Relaxed structures from a DFT study of gaseous BHF2; name: difluoroborane

They can include metastable forms and fragments. An ion may have rearranged or come apart. Learned potentials proposed many of the starting structures.

The neutral form of BHF2 (1 B, 2 F and 1 H atoms, singlet), relaxed in ωB97X-D3(BJ):
4
pbc="F F F"
B 0.011 -0.026 -0.032
H 0.332 -0.748 -0.924
F -0.011 1.285 -0.192
F -0.332 -0.512 1.147

The cation of BHF2 (1 B, 2 F and 1 H atoms, charge +1, doublet), relaxed in ωB97X-D3(BJ):
4
pbc="F F F"
B 0.161 0.193 0.026
H -0.873 -1.037 -0.138
F -0.436 1.165 -0.496
F 1.148 -0.321 0.608
